Relaxed structures from a DFT study of perovskite BaTiO3; (001) film at +2% biaxial strain

They can include metastable forms, forms that only their symmetry keeps from distorting, and reference structures, such as a clean host or a free molecule. Many lattices were held, and may come from another functional. Learned potentials proposed many of the starting structures, and made any amorphous part.

A crystal, started in the perovskite structure (BaTiO3), loosely relaxed in PBEsol while clamped as a (001) film:
{"group": "Pmc2_1", "cell": {"a": 3.91, "b": 4.07, "c": 8.14}, "sites": [["Ba", "2a", 0, 0.0049, 0.0054], ["O", "2a", 0, 0.4848, 0.7432], ["O", "2b", 0.5, 0.0221, 0.2472], ["O", "2b", 0.5, 0.5, 0.4894], ["Ti", "2b", 0.5, 0.4774, 0.263]]}

A crystal, started in the perovskite structure (BaTiO3), loosely relaxed in PBEsol while clamped as a (001) film:
{"group": "Pma2", "cell": {"a": 7.829, "b": 4.07, "c": 4.07}, "sites": [["Ba", "2b", 0, 0.5, 0.0116], ["O", "2a", 0, 0, 0.4862], ["O", "2c", 0.25, 0.0051, 0.9785], ["O", "2c", 0.25, 0.5171, 0.4953], ["Ti", "2c", 0.25, 0.9748, 0.5264]]}

A crystal, started in the perovskite structure (BaTiO3), relaxed in PBEsol while clamped as a (001) film:
{"group": "Amm2", "cell": {"a": 3.911, "b": 5.756, "c": 5.756}, "sites": [["Ba", "2a", 0, 0, 0.0105], ["O", "2a", 0, 0, 0.4873], ["O", "4e", 0.5, 0.2421, 0.7372], ["Ti", "2b", 0.5, 0, 0.5258]]}

A crystal, started in the perovskite structure (BaTiO3), relaxed in r2SCAN+rVV10 while clamped as a (001) film:
{"group": "Amm2", "cell": {"a": 3.923, "b": 5.778, "c": 5.778}, "sites": [["Ba", "2a", 0, 0, 0.0099], ["O", "2a", 0, 0, 0.488], ["O", "4e", 0.5, 0.2411, 0.7368], ["Ti", "2b", 0.5, 0, 0.5265]]}

A crystal, started in the perovskite structure (BaTiO3), relaxed in LDA while clamped as a (001) film:
{"group": "Amm2", "cell": {"a": 3.882, "b": 5.695, "c": 5.695}, "sites": [["Ba", "2a", 0, 0, 0.009], ["O", "2a", 0, 0, 0.4884], ["O", "4e", 0.5, 0.2435, 0.7389], ["Ti", "2b", 0.5, 0, 0.5228]]}
